Relaxed crystal structures

CoPt3O6 (Cmmm), relaxed in HSE06:
{"group": "Cmmm", "cell": {"a": 7.058, "b": 9.899, "c": 3.157}, "sites": [["Co", "2a", 0, 0, 0], ["Pt", "2b", 0.5, 0, 0], ["Pt", "4f", 0.25, 0.25, 0.5], ["O", "4j", 0, 0.1505, 0.5], ["O", "8p", 0.212, 0.3714, 0]]}
